Relaxed structures: amorphous SiO2/HfO2 with an oxide layer of 75% Ba and 25% Al

Each slab has the added oxide between SiO2 below and HfO2 above. Learned potentials melted, quenched and relaxed it. DFT then relaxed only its middle, for up to 12 steps.

A slab (Al2Ba6Hf24O105Si24), relaxed in r2SCAN:
161
Lattice="10.5 0 0 0 10.5 0 0 0 30" pbc="T T F"
O 6.974 1.133 5.483
O 1.548 0.157 5.708
O 4.211 0.313 5.664
O 9.504 0.503 5.673
O 8.792 3.213 5.673
Si 8.408 1.641 6.072
O 10.424 8.464 6.201
Si 5.689 0.572 6.334
O 9.564 5.928 6.321
Si 2.854 0.858 6.38
Si 0.152 10.073 6.367
O 3.076 2.492 6.455
Si 8.686 4.574 6.618
O 7.142 5.053 6.6
O 6.045 9.573 6.828
Si 9.586 7.378 7.098
O 4.683 4.481 7.217
O 8.088 7.968 7.198
O 5.433 1.809 7.371
Si 4.251 2.934 7.516
O 8.391 1.663 7.707
Si 5.97 5.375 7.664
O 5.741 6.997 7.743
Si 6.633 8.383 7.741
O 2.651 0.529 7.99
O 0.504 2.255 8.045
O 0.215 10.229 8.002
O 9.149 4.119 8.112
Si 9.465 2.589 8.509
Si 1.196 0.878 8.624
O 10.138 7.206 8.632
O 3.826 2.789 9.056
O 6.43 4.784 9.1
O 6.766 9.087 9.183
O 9.343 2.292 10.086
O 1.171 1.092 10.231
O 2.013 4.026 10.24
O 5.609 0.742 10.338
Si 10.26 7.076 10.262
Si 3.481 3.455 10.447
Si 6.173 9.747 10.513
Si 6.174 4.553 10.665
O 1.056 7.944 10.667
O 4.472 4.808 10.889
O 0.037 5.565 10.865
O 8.957 7.658 11.037
Si 10.486 1.792 11.139
O 6.393 3.028 11.061
O 4.929 8.91 11.089
Si 5.445 1.807 11.534
Si 1.099 4.519 11.502
O 7.448 9.787 11.489
O 3.902 2.388 11.584
O 7.005 5.445 11.661
O 0.379 3.136 12.001
O 9.95 0.682 12.131
O 2.449 9.581 12.123
O 3.255 7.371 12.159
Si 1.665 8.137 12.164
Si 8.142 8.494 12.165
Al 3.782 5.725 12.428
Si 3.948 8.947 12.385
O 2.219 4.965 12.582
O 6.929 7.655 12.821
O 5.861 1.217 12.951
Si 6.777 6.053 13.195
O 0.87 7.594 13.375
O 8.999 9.103 13.394
O 5.16 5.803 13.475
Si 9.561 0.139 13.612
O 4.476 9.272 13.798
O 8.267 1.051 14.104
Si 6.7 1.545 14.316
O 7.848 5.753 14.301
O 0.186 0.164 14.695
O 6.644 3.069 14.755
Ba 9.326 3.753 15.264
Ba 6.149 8.622 15.513
O 6.128 0.83 15.671
Ba 10.178 7.387 15.679
Ba 2.457 0.486 16.252
Ba 3.397 5.929 16.434
Al 6.157 2.482 16.588
O 0.945 5.16 16.604
O 0.677 2.397 16.694
Ba 9.262 0.426 16.936
O 4.656 3.324 16.882
O 8.192 8.484 16.935
O 7.824 2.779 17.093
O 4.284 8.514 17.111
O 0.924 9.072 17.215
Hf 0.983 3.783 18.056
O 2.899 4.707 18.495
O 5.962 1.719 18.587
O 9.553 4.413 18.576
O 2.677 2.06 18.721
O 6.17 6.952 18.75
O 9.771 7.027 18.75
Hf 4.407 3.34 18.927
O 6.26 4.262 18.944
O 2.652 7.405 18.94
Hf 7.954 8.125 18.864
O 9.664 1.832 18.969
Hf 4.621 8.378 19.031
Hf 8.041 3.171 19.085
Hf 0.788 8.414 19.05
O 6.489 9.504 19.284
O 9.332 9.558 19.374
O 4.113 10.142 19.913
O 1.194 10.116 20.034
Hf 5.975 0.673 20.246
O 1.013 4.725 20.155
Hf 9.756 5.7 20.33
Hf 2.673 5.883 20.329
Hf 2.623 0.993 20.376
Hf 6.222 5.701 20.416
Hf 9.858 0.67 20.483
O 4.376 4.767 20.503
O 8.03 4.641 20.604
O 7.835 1.625 20.711
O 4.451 2.055 20.756
O 0.879 7.18 20.823
O 4.495 7.244 20.788
O 7.94 7.163 20.752
O 0.908 1.955 20.897
O 2.673 3.746 22.416
O 6.185 3.744 22.418
O 9.681 3.745 22.419
O 2.677 8.993 22.411
O 6.185 8.993 22.413
O 9.68 8.994 22.412
O 2.676 1.216 22.61
O 6.181 1.216 22.608
O 9.678 1.217 22.613
O 2.679 6.465 22.611
O 6.178 6.464 22.607
O 9.677 6.465 22.611
Hf 0.927 2.332 22.902
Hf 4.428 2.33 22.895
Hf 7.93 2.334 22.9
Hf 0.927 7.58 22.893
Hf 4.429 7.58 22.896
Hf 7.928 7.582 22.893
Hf 2.677 4.994 24.002
Hf 6.178 4.996 24.002
Hf 9.677 4.995 24.004
Hf 2.677 10.241 23.997
Hf 6.18 10.245 23.997
Hf 9.678 10.242 23.999
O 0.927 0.887 24.428
O 4.429 0.889 24.42
O 7.928 0.891 24.427
O 0.93 3.698 24.378
O 4.425 3.699 24.366
O 7.933 3.699 24.377
O 0.926 6.141 24.425
O 4.429 6.142 24.428
O 7.924 6.143 24.425
O 0.93 8.945 24.367
O 4.429 8.948 24.366
O 7.931 8.948 24.369

A slab (Al2Ba6Hf24O105Si24), relaxed in r2SCAN:
161
Lattice="10.5 0 0 0 10.5 0 0 0 30" pbc="T T F"
O 3.003 5.303 5.488
O 2.218 7.992 5.521
O 0.328 6.162 5.721
O 0.389 10.054 5.758
O 3.948 2.685 6.041
Si 1.937 6.441 6.026
O 3.007 0.001 6.05
O 8.006 0.011 6.179
O 9.13 8.247 6.247
Si 4.059 4.326 6.333
O 5.602 4.932 6.268
Si 1.809 9.397 6.283
O 8.254 5.712 6.485
Si 9.46 9.825 6.542
Si 9.542 6.713 6.599
Si 3.913 1.186 6.76
O 5.473 0.71 6.916
Si 6.841 5.403 7.265
Si 6.946 0.243 7.422
O 2.064 6.485 7.651
O 3.537 4.511 7.814
O 1.465 8.93 7.846
O 9.767 10.467 8.032
O 6.519 6.773 8.088
O 10.076 6.903 8.125
O 3.166 1.264 8.206
O 7.048 4.171 8.32
O 6.835 9.361 8.292
O 7.665 1.368 8.373
Si 1.074 7.456 8.486
Si 9.141 1.09 9.048
Si 6.793 7.977 9.147
O 10.055 2.446 9.284
Si 3.623 4.391 9.438
Si 3.081 1.346 9.801
Si 6.624 4.194 9.874
O 5.114 4.77 9.944
O 1.346 7.709 10.023
O 3.278 2.939 10.07
O 8.111 8.057 10.073
O 5.584 7.897 10.228
O 2.619 5.378 10.263
O 9.047 0.101 10.358
O 4.305 0.486 10.482
O 1.719 0.887 10.545
O 6.721 2.739 10.578
O 7.575 5.17 10.779
Si 8.779 9.164 11.045
Ba 10.421 3.903 11.16
Si 1.05 8.084 11.569
O 9.969 8.283 11.691
Si 5.323 7.719 11.812
Si 2.789 5.824 11.854
O 3.988 6.866 12.034
Si 4.584 0.266 12.072
O 1.798 9.389 12.136
Si 1.477 0.599 12.173
Si 6.758 2.509 12.19
O 1.452 6.666 12.295
Si 7.369 5.401 12.425
O 5.069 9.239 12.414
O 7.975 9.714 12.36
O 5.67 1.382 12.574
O 8.241 1.942 12.588
O 6.484 6.809 12.572
O 10.392 0.316 12.744
O 1.327 2.224 12.73
O 2.889 4.486 12.698
O 3.204 0.783 12.833
O 6.491 3.999 12.853
Si 8.814 0.459 13.049
O 8.752 5.337 13.174
Al 2.804 2.889 13.375
O 8.548 0.25 14.622
O 3.481 2.795 14.901
O 6 0.433 15.628
Ba 3.216 0.376 15.727
Ba 9.471 4.517 15.689
Si 7.534 0.897 15.792
O 3.233 8.411 15.752
O 7.766 2.486 15.908
Ba 5.917 8.192 16.125
Ba 5.441 3.744 16.16
Ba 10.15 8.822 16.22
O 7.872 6.216 16.696
Al 2.793 7.075 16.713
O 1.137 6.421 16.767
O 0.843 0.385 16.889
O 4.284 6.118 16.872
O 8.196 0.061 17.069
O 9.732 4.819 18.431
O 2.729 7.488 18.545
O 2.822 2.185 18.619
O 6.094 2.167 18.648
O 6.147 4.867 18.569
O 9.67 7.475 18.578
O 2.898 10.181 18.636
Hf 1.119 0.943 18.713
O 9.668 1.885 18.749
O 2.655 4.957 18.724
Hf 7.914 6.075 18.668
O 6.179 7.423 18.651
O 6.026 10.139 18.693
Hf 0.889 6.04 18.827
Hf 7.776 0.93 18.851
Hf 4.459 6.036 18.942
Hf 4.456 0.826 19.229
O 0.736 9.811 19.876
O 8.133 9.854 20.037
Hf 9.686 3.432 20.132
Hf 2.69 8.751 20.122
Hf 2.647 3.534 20.198
Hf 6.218 3.549 20.195
Hf 9.677 8.563 20.246
Hf 6.195 8.719 20.171
O 7.986 4.603 20.254
O 0.848 4.608 20.378
O 4.455 4.61 20.441
O 1.009 2.102 20.609
O 7.86 2.094 20.635
O 0.973 7.336 20.578
O 7.918 7.349 20.606
O 4.407 7.378 20.575
O 4.422 9.87 20.618
O 4.435 2.13 20.72
O 2.683 3.254 22.312
O 6.18 3.255 22.308
O 9.681 3.256 22.309
O 2.684 8.502 22.295
O 6.187 8.505 22.294
O 9.69 8.502 22.293
O 2.685 0.727 22.499
O 6.184 0.729 22.503
O 9.687 0.728 22.497
O 2.687 5.972 22.495
O 6.185 5.975 22.487
O 9.685 5.974 22.493
Hf 0.935 1.843 22.791
Hf 4.434 1.844 22.795
Hf 7.936 1.844 22.792
Hf 0.937 7.089 22.775
Hf 4.436 7.091 22.774
Hf 7.936 7.093 22.773
Hf 2.686 4.507 23.893
Hf 6.184 4.511 23.889
Hf 9.683 4.508 23.891
Hf 2.685 9.751 23.883
Hf 6.186 9.753 23.885
Hf 9.687 9.751 23.881
O 4.439 8.459 24.246
O 7.938 8.46 24.246
O 0.935 0.396 24.313
O 4.432 0.399 24.318
O 7.938 0.4 24.313
O 0.931 3.209 24.266
O 4.436 3.212 24.269
O 7.933 3.214 24.264
O 0.935 5.652 24.309
O 4.436 5.656 24.309
O 7.932 5.658 24.307
O 0.935 8.454 24.251

A slab (Al2Ba6Hf24O105Si24), relaxed in r2SCAN:
161
Lattice="10.5 0 0 0 10.5 0 0 0 29" pbc="T T F"
O 2.867 2.865 5.233
O 5.545 3.432 5.199
O 0.218 3.483 5.194
O 0.972 0.906 5.331
O 7.656 1.917 5.268
O 0.403 8.743 5.388
O 8.999 10.304 5.387
O 10.279 6.094 5.505
O 8.203 4.44 5.604
Si 1.363 2.436 5.721
Si 7.058 3.302 5.816
O 2.228 7.192 5.917
Si 0.024 10.211 5.909
Si 9.795 4.607 5.955
Si 7.805 0.562 6.133
Si 4.264 2.882 6.079
Si 0.621 7.326 6.128
O 6.435 10.212 6.128
O 4.045 9.175 6.378
O 4.459 1.349 6.607
Si 3.308 7.849 6.926
Si 5.028 10.358 6.911
O 4.31 6.599 7.216
O 1.403 2.57 7.343
O 4.238 3.925 7.336
O 6.815 3.069 7.387
O 0.079 10.281 7.547
O 10.083 4.404 7.566
O 8.265 0.832 7.678
O 2.075 5.135 7.748
O 0.199 7.421 7.712
Si 3.682 5.298 7.97
Si 1.043 3.939 8.143
O 2.537 8.238 8.315
O 5.268 10.115 8.49
Si 9.358 0.05 8.599
Si 6.501 3.114 9.047
Si 1.143 7.72 9.034
O 5.061 2.244 9.298
O 8.783 9.239 9.325
O 2.995 0.49 9.465
Si 4.62 0.718 9.534
O 3.796 5.546 9.549
O 6.172 4.69 9.63
O 10.121 1.015 9.665
O 0.92 3.582 9.681
O 7.555 2.357 9.935
O 0.971 9.108 9.878
O 1.09 6.666 10.322
Si 2.333 9.839 10.408
Si 5.131 5.676 10.453
O 5.428 7.245 10.823
Si 8.472 9.091 10.899
O 5.044 0.175 11.008
O 3.466 8.883 11.047
Si 0.189 3.759 11.085
O 6.911 9.236 11.107
Si 0.029 0.8 11.196
O 9.298 4.491 11.211
Si 5.23 8.89 11.366
O 9.012 7.746 11.524
O 1.513 0.203 11.596
O 9.303 10.324 11.732
O 0.132 2.287 11.852
O 1.306 4.622 11.949
O 4.65 5.021 11.903
Si 1.266 6.292 11.95
Ba 7.085 1.249 12.106
O 6.763 3.674 12.336
Al 8.296 4.464 12.635
O 2.432 6.864 12.844
Si 5.318 3.969 12.924
O 10.487 6.494 13.046
O 5.248 9.007 13.001
Si 8.986 7.2 13.055
O 7.877 6.06 13.2
O 4.43 2.661 13.384
Ba 3.362 0.142 13.633
O 9.093 3.443 13.832
Ba 4.549 6.901 14.106
Ba 1.274 3.559 14.307
O 8.933 8.269 14.262
O 5.539 4.606 14.407
O 6.728 1.841 14.927
O 1.429 1.157 15.14
Al 8.267 2.683 15.143
Hf 5.118 2.942 15.485
Ba 0.569 7.546 15.633
O 9.209 1.318 15.753
O 3.101 8.293 15.805
O 4.148 1.232 15.895
Ba 7.572 9.838 15.855
O 3.316 4.111 16.081
O 7.886 3.927 16.281
Hf 0.383 1.03 16.679
O 10.164 9.687 17.227
O 0.095 2.907 17.539
O 5.179 2.983 17.623
O 9.939 5.894 17.578
Hf 3.369 8.362 17.665
O 5.091 9.72 17.663
Hf 3.947 0.995 17.823
O 4.444 6.328 17.816
O 2.443 10.21 17.84
Hf 8.79 4.193 17.942
Hf 3.564 4.439 17.994
O 1.713 7.462 18.203
O 2.7 2.444 18.561
O 8.008 2.499 18.81
O 7.016 7.827 18.75
O 7.906 10.291 18.827
O 7.146 4.889 18.941
O 1.908 4.806 19.05
Hf 9.738 9.808 19.133
Hf 0.479 6.314 19.195
Hf 5.84 6.384 19.303
Hf 6.159 9.549 19.35
Hf 0.935 2.942 19.382
Hf 6.268 2.958 19.371
O 5.153 1.065 19.634
O 10.445 1.094 19.695
O 10.009 4.443 19.834
O 4.753 4.497 19.82
O 9.923 7.968 19.862
O 4.663 8.106 19.853
O 0.779 2.8 21.472
O 6.028 2.799 21.47
O 0.78 6.301 21.473
O 6.03 6.301 21.472
O 0.78 9.8 21.472
O 6.03 9.8 21.473
O 3.501 2.798 21.666
O 8.751 2.797 21.666
O 3.501 6.296 21.667
O 8.752 6.297 21.668
O 3.502 9.795 21.668
O 8.751 9.797 21.668
Hf 4.614 1.047 21.955
Hf 9.865 1.047 21.954
Hf 4.615 4.546 21.955
Hf 9.867 4.546 21.956
Hf 4.616 8.047 21.957
Hf 9.866 8.048 21.956
Hf 2.029 2.796 23.056
Hf 7.278 2.795 23.056
Hf 2.029 6.295 23.058
Hf 7.28 6.295 23.057
Hf 2.03 9.794 23.057
Hf 7.279 9.795 23.056
O 0.733 1.049 23.429
O 5.983 1.051 23.428
O 0.733 4.549 23.43
O 5.984 4.549 23.427
O 5.983 8.05 23.431
O 0.733 8.051 23.432
O 3.175 1.045 23.478
O 8.425 1.045 23.478
O 3.175 4.545 23.481
O 8.425 4.545 23.48
O 3.174 8.043 23.48
O 8.424 8.045 23.479

A slab (Al2Ba6Hf24O105Si24), relaxed in r2SCAN:
161
Lattice="10.5 0 0 0 10.5 0 0 0 29" pbc="T T F"
O 1.528 5.65 5.098
O 10.086 7.745 5.197
O 4.692 8.739 5.238
O 2.846 0.21 5.346
O 2.357 2.89 5.299
O 7.409 8.107 5.285
O 0.362 1.265 5.373
O 3.949 4.829 5.722
O 2.122 8.178 5.717
Si 0.961 7.053 5.779
O 8.904 10.155 5.766
Si 1.901 1.433 5.861
Si 2.369 4.428 5.852
Si 8.849 8.543 5.918
Si 3.306 9.261 5.945
O 8.444 2.309 5.998
O 6.804 4.389 6.011
Si 5.981 8.136 6.049
Si 9.491 1.085 6.218
Si 5.364 5.053 6.492
O 5.612 6.641 6.532
Si 8.04 3.655 6.822
O 9.398 4.539 7.073
O 1.598 4.3 7.308
O 0.579 6.617 7.296
O 6.166 9.104 7.356
O 1.927 1.31 7.494
O 8.875 8.168 7.492
O 3.611 9.394 7.544
O 9.86 1.13 7.805
Si 0.256 5.11 7.811
O 5.057 4.369 7.923
O 7.438 3.297 8.299
Si 4.966 9.235 8.435
Si 0.757 1.27 8.61
Si 6.063 3.876 9.059
O 4.95 7.725 9.126
Si 9.345 8.176 9.056
O 0.491 8.255 9.197
O 0.547 2.693 9.359
O 0.054 5.219 9.38
O 2.598 6.365 9.414
O 5.303 10.305 9.52
O 8.642 9.43 9.717
O 1.001 0.24 9.846
O 5.151 2.748 9.776
Ba 7.37 0.994 9.858
O 8.93 6.881 10.012
Si 3.849 7.171 10.121
Si 1.531 7.452 10.111
O 6.49 4.882 10.269
O 2.626 3.563 10.704
O 2.818 8.305 10.71
Si 1.04 3.195 10.821
Si 9.972 5.777 10.893
Si 4.063 2.869 11.008
O 4.598 6.391 11.331
O 0.709 6.801 11.359
Si 0.826 0.26 11.489
O 3.85 1.37 11.452
O 0.011 4.236 11.518
Si 5.632 5.194 11.644
O 0.884 1.89 11.81
Ba 7.842 8.627 11.928
O 4.815 3.864 12.068
O 10.028 10.173 12.191
O 8.96 5.929 12.261
O 2.099 10.108 12.308
O 7.04 1.287 12.416
Si 3.456 0.427 12.697
O 6.504 5.697 12.903
O 4.736 10.059 13.161
Ba 9.23 2.099 13.451
Si 8.044 5.802 13.581
Al 6.222 0.417 13.66
O 3.002 1.399 13.903
O 8.06 7.236 14.324
O 7.46 9.87 14.263
Ba 1.025 8.247 14.519
O 8.245 4.615 14.602
O 5.513 1.288 15.143
O 2.367 6.009 15.246
Ba 5.033 6.275 15.419
Al 7.871 8.655 15.426
O 7.959 2.204 15.708
O -0.001 3.795 15.729
Hf 3.463 1.096 15.772
O 2.538 9.847 15.977
Si 6.41 2.24 16.119
O 5.896 3.777 16.199
O 9.448 8.832 16.194
Hf 1.73 4.513 16.292
O 2.628 2.724 16.401
O 6.403 8.37 16.377
Hf 8.729 3.88 16.589
O 4.29 0.304 17.651
O 6.251 1.866 17.689
O 0.743 0.264 17.789
O 7.668 5.201 17.755
O 4.517 5.586 17.779
O 0.896 5.161 17.929
O 7.797 10.227 17.944
Hf 5.931 9.311 18.064
Hf 9.731 9.488 18.119
Hf 2.442 9.711 18.073
O 8.88 2.702 18.254
Hf 5.664 3.966 18.352
O 1.156 8.218 18.406
O 4.005 8.354 18.41
O 3.887 3.127 18.781
O 9.31 7.701 19.037
Ba 0.856 2.445 19.208
O 6.357 7.759 19.214
Hf 7.768 1.363 19.318
Hf 7.88 6.372 19.408
Hf 0.7 6.503 19.38
Hf 4.407 6.684 19.408
Hf 4.525 1.429 19.48
O 6.058 0.051 19.847
O 2.767 0.3 19.814
O 9.44 0.241 19.866
O 6.233 2.695 19.901
O 6.022 5.352 19.914
O 2.588 5.873 19.921
O 9.598 5.328 19.969
O 0.843 1.391 21.56
O 4.344 1.39 21.562
O 7.846 1.392 21.561
O 0.846 6.639 21.559
O 4.344 6.64 21.557
O 7.844 6.642 21.559
O 0.848 4.114 21.756
O 4.346 4.113 21.756
O 7.846 4.115 21.755
O 0.851 9.365 21.757
O 4.347 9.363 21.757
O 7.846 9.365 21.756
Hf 2.597 5.228 22.044
Hf 6.096 5.229 22.043
Hf 9.597 5.229 22.042
Hf 2.599 10.479 22.047
Hf 6.097 10.479 22.046
Hf 9.598 10.478 22.044
Hf 0.847 2.642 23.145
Hf 4.347 2.643 23.146
Hf 7.847 2.643 23.144
Hf 0.848 7.892 23.144
Hf 4.346 7.891 23.144
Hf 7.845 7.893 23.143
O 9.597 1.346 23.517
O 2.595 1.35 23.516
O 6.096 1.35 23.516
O 2.599 6.6 23.513
O 6.095 6.599 23.514
O 9.595 6.597 23.514
O 2.597 3.791 23.573
O 6.097 3.79 23.57
O 9.597 3.788 23.567
O 2.597 9.04 23.575
O 6.096 9.04 23.572
O 9.597 9.037 23.567

A slab (Al2Ba6Hf24O105Si24), relaxed in r2SCAN:
161
Lattice="10.5 0 0 0 10.5 0 0 0 29" pbc="T T F"
O 2.196 9.582 5.051
O 3.457 1.497 5.19
O 4.907 9.695 5.209
O 2.229 6.995 5.336
O 3.56 4.339 5.433
O 10.252 8.343 5.566
Si 3.481 10.419 5.621
Si 1.383 8.343 5.77
O 7.583 8.795 5.821
Si 3.714 2.834 6.12
Si 2.72 5.62 6.1
O 10.402 2.577 6.331
Si 6.082 9.27 6.286
O 9.355 0.16 6.406
O 1.267 4.969 6.42
Si 9.071 9.065 6.477
O 5.261 2.635 6.64
O 6.335 0.138 7.101
Si 0.986 3.529 7.095
O 5.471 8.047 7.15
Si 9.438 1.567 7.187
O 2.467 2.821 7.217
O 7.912 2.169 7.34
O 3.667 6.087 7.346
O 3.37 10.364 7.262
O 1.453 8.596 7.376
Si 6.341 1.71 7.456
O 9.073 8.654 8.066
Si 4.519 7.212 8.159
Si 2.511 9.425 8.279
O 0.241 3.894 8.468
O 10.253 1.353 8.581
O 9.43 6.233 8.806
O 3.45 8.221 8.87
O 5.77 1.89 8.973
O 5.269 6.42 9.346
Si 9.017 7.687 9.338
O 1.562 10.29 9.292
Si 9.886 4.794 9.485
O 7.47 7.626 9.742
Si 0.712 1.137 9.881
O 8.697 3.752 9.851
Ba 4.107 4.138 10.301
Si 5.879 1.248 10.479
O 2.014 1.976 10.477
Si 6.35 6.822 10.527
O 5.888 10.152 10.469
O 9.888 8.025 10.654
O 0.301 5.025 10.787
O 10 1.639 10.935
O 7.245 1.893 11.067
Si 8.705 2.64 11.095
O 6.71 5.356 11.128
O 4.498 1.733 11.239
O 2.785 5.873 11.296
Si 2.938 1.215 11.713
O 5.79 7.818 11.658
O 2.629 10.197 11.752
Si 1.394 5.452 11.919
Si 6.202 9.44 11.946
O 7.795 9.647 12.067
Si 9.837 7.534 12.22
O 8.581 3.705 12.337
O 8.652 6.412 12.45
Si 7.69 5.062 12.467
O 0.735 6.789 12.622
Ba 3.292 8.165 12.979
O 2.555 1.941 13.113
O 1.51 4.367 13.111
O 5.256 9.918 13.098
O 9.782 8.723 13.261
Si 8.715 10.038 13.43
O 9.582 0.861 13.473
O 4.096 3.953 13.51
O 6.763 5.051 13.731
Si 2.634 3.401 13.905
Al 5.249 4.662 14.66
O 7.757 9.817 14.664
O 4.575 6.266 14.943
Ba 7.434 7.344 15.157
Ba 0.77 0.621 15.39
O 2.188 3.249 15.428
Ba 5.92 0.688 15.584
Ba 0.8 6.304 15.619
O 2.587 8.264 15.731
O 5.754 3.542 15.87
Al 4.164 7.553 16.026
O 9.589 8.049 16.067
O 5.535 8.623 16.108
O 0.472 2.108 17.594
O 4.055 2.1 17.619
O 7.663 2.133 17.642
O 0.539 4.652 17.711
O 0.665 9.892 17.726
O 4.002 4.621 17.79
O 7.672 4.651 17.796
O 4.047 7.298 17.758
O 7.511 7.384 17.774
O 7.532 9.892 17.785
Hf 2.359 3.303 17.936
Hf 5.832 3.407 17.906
O 0.739 7.357 17.877
O 4.063 9.872 17.903
Hf 9.353 8.496 17.963
Hf 9.308 3.326 18.187
Hf 2.344 8.597 18.188
Hf 5.872 8.615 18.191
Hf 0.55 0.725 19.281
Hf 4.081 0.811 19.288
Hf 7.592 0.756 19.275
Hf 4.078 5.923 19.345
Hf 0.628 5.955 19.348
Hf 7.567 5.993 19.312
O 2.288 1.897 19.405
O 5.844 1.891 19.375
O 9.345 7.064 19.459
O 9.335 1.903 19.592
O 5.794 7.116 19.586
O 2.298 4.548 19.703
O 5.829 4.59 19.698
O 2.403 7.129 19.651
O 9.368 9.869 19.696
O 9.368 4.572 19.79
O 2.273 9.877 19.778
O 5.855 9.904 19.789
O 0.583 0.495 21.423
O 4.079 0.494 21.422
O 7.582 0.494 21.425
O 0.583 5.747 21.441
O 4.082 5.745 21.442
O 7.584 5.747 21.441
O 0.584 3.224 21.632
O 4.087 3.221 21.631
O 7.586 3.223 21.633
O 0.583 8.468 21.624
O 4.084 8.469 21.626
O 7.584 8.468 21.625
Hf 2.336 4.338 21.927
Hf 5.835 4.337 21.928
Hf 9.335 4.339 21.927
Hf 2.334 9.586 21.907
Hf 5.834 9.585 21.907
Hf 9.334 9.584 21.908
Hf 0.585 1.749 23.01
Hf 4.085 1.747 23.01
Hf 7.586 1.749 23.012
Hf 0.584 7.005 23.02
Hf 4.083 7.006 23.021
Hf 7.583 7.005 23.022
O 2.335 0.46 23.376
O 5.833 0.46 23.374
O 9.337 0.458 23.375
O 2.335 2.899 23.447
O 5.837 2.898 23.45
O 9.335 2.897 23.449
O 2.332 5.713 23.396
O 5.834 5.714 23.396
O 9.332 5.713 23.396
O 2.333 8.155 23.441
O 5.834 8.155 23.443
O 9.333 8.154 23.442

A slab (Al2Ba6Hf24O105Si24), relaxed in r2SCAN:
161
Lattice="10.5 0 0 0 10.5 0 0 0 30" pbc="T T F"
O 2.8 1.732 5.467
O 3.78 4.45 5.56
O 2.109 9.531 5.699
O 5.702 6.305 5.815
O 2.849 6.98 5.892
Si 3.501 2.99 6.249
Si 4.111 5.93 6.211
O 8.087 7.658 6.285
Si 2.239 0.499 6.397
Si 1.842 8.138 6.541
O 0.204 7.961 6.597
O 4.866 2.257 6.739
O 8.111 5.045 6.688
Si 7.133 6.383 6.687
O 0.777 1.049 6.824
O 9.102 10.183 6.803
O 8.94 2.442 7.112
Si 9.228 8.556 7.055
Si 9.775 1.052 7.412
O 2.535 3.349 7.514
O 3.264 0.193 7.679
Si 8.142 3.76 7.713
O 4.159 5.885 7.835
O 6.579 3.515 7.991
O 2.259 8.384 8.11
Si 5.511 2.351 8.213
O 6.653 6.576 8.229
O 4.837 8.443 8.243
O 8.918 8.432 8.645
Si 3.508 9.333 8.573
Si 5.133 6.892 8.678
O 6.283 1.079 8.859
O 9.939 0.973 9.031
Si 2.794 3.078 9.083
O 8.663 4.085 9.224
O 4.367 2.756 9.282
O 1.986 1.754 9.585
O 2.192 4.384 9.778
Si 8.358 8.782 10.127
O 3.544 9.725 10.109
Si 0.504 1.495 10.174
O 4.79 6.573 10.21
Si 6.793 0.945 10.408
O 7.97 10.338 10.415
O 6.48 4.66 10.559
O 0.331 5.981 10.568
O 0.088 3.023 10.678
Si 7.874 3.899 10.663
O 7.016 8.047 10.653
Si 0.936 4.463 10.767
O 7.529 2.306 10.947
O 9.538 8.296 11.101
O 0.571 0.334 11.332
O 5.491 0.57 11.336
Si 5.361 5.516 11.344
Si 4.249 10.008 11.531
Si 0.119 7.238 11.607
O 1.417 8.217 11.908
O 8.645 4.537 11.953
O 4.247 4.728 12.095
Si 6.431 8.055 12.202
O 4.903 8.694 12.194
O 1.489 4.481 12.262
Si 1.386 9.852 12.413
O 6.098 6.483 12.491
O 2.966 10.332 12.482
O 10.128 6.518 12.993
O 7.308 8.768 13.31
Si 9.199 5.2 13.359
O 1.188 2.003 13.577
Si 1.257 3.569 13.587
Ba 3.218 6.289 13.609
O 0.687 9.805 13.855
Ba 9.431 1.185 13.992
O 10.134 3.989 13.986
O 8.202 5.596 14.526
O 2.19 4.307 14.635
Ba 7.667 7.869 15.585
O 4.58 4.191 16.104
Ba 1.914 10.001 16.229
Ba 7.242 3.913 16.307
Ba 0.781 3.972 16.579
O 9.597 1.845 16.656
O 2.707 1.804 16.825
O 5.787 1.77 16.806
Al 4.258 2.619 16.782
O 2.821 6.59 16.767
O 5.892 6.57 16.802
Al 4.34 5.722 16.869
O 0.905 0.233 18.528
O 0.718 8.021 18.495
O 7.91 8.014 18.505
O 7.785 0.273 18.589
O 4.249 2.84 18.594
O 7.753 2.802 18.561
O 4.331 5.471 18.636
O 7.935 5.494 18.601
O 4.256 0.273 18.718
Hf 9.502 1.607 18.665
O 0.844 2.746 18.73
O 0.709 5.5 18.683
O 4.327 7.97 18.69
Hf 6.084 1.523 18.856
Hf 2.502 6.877 18.872
Hf 6.126 6.883 18.922
Hf 2.547 1.595 19.015
Hf 9.567 6.851 19.117
Hf 0.785 9.481 20.139
Hf 7.838 9.489 20.146
Hf 0.793 4.147 20.232
Hf 7.796 4.145 20.163
Hf 4.314 4.179 20.208
Hf 4.32 9.405 20.17
O 6.033 3.037 20.348
O 9.517 3.067 20.298
O 2.494 8.343 20.317
O 6.141 8.33 20.357
O 9.583 0.334 20.52
O 2.59 3.065 20.478
O 9.563 8.296 20.482
O 2.495 0.332 20.644
O 6.09 0.317 20.603
O 2.563 5.615 20.562
O 6.078 5.6 20.57
O 9.55 5.583 20.679
O 4.31 4.449 22.29
O 7.81 4.448 22.292
O 0.809 4.45 22.294
O 0.808 9.7 22.29
O 4.31 9.698 22.291
O 7.809 9.699 22.292
O 0.809 1.726 22.488
O 4.31 1.725 22.487
O 7.81 1.726 22.488
O 0.811 6.978 22.485
O 4.31 6.976 22.488
O 7.811 6.975 22.488
Hf 2.559 0.613 22.773
Hf 6.06 0.613 22.775
Hf 9.559 0.614 22.775
Hf 2.559 5.864 22.776
Hf 6.06 5.863 22.776
Hf 9.56 5.863 22.776
Hf 0.81 3.199 23.876
Hf 4.31 3.199 23.874
Hf 7.81 3.2 23.876
Hf 0.81 8.448 23.874
Hf 4.31 8.449 23.875
Hf 7.811 8.448 23.875
O 2.563 4.494 24.248
O 6.056 4.494 24.249
O 2.558 9.744 24.246
O 6.059 9.743 24.248
O 9.558 9.743 24.248
O 2.559 2.053 24.299
O 6.06 2.053 24.3
O 9.56 2.055 24.3
O 9.556 4.495 24.25
O 2.559 7.303 24.3
O 6.061 7.303 24.3
O 9.562 7.303 24.3
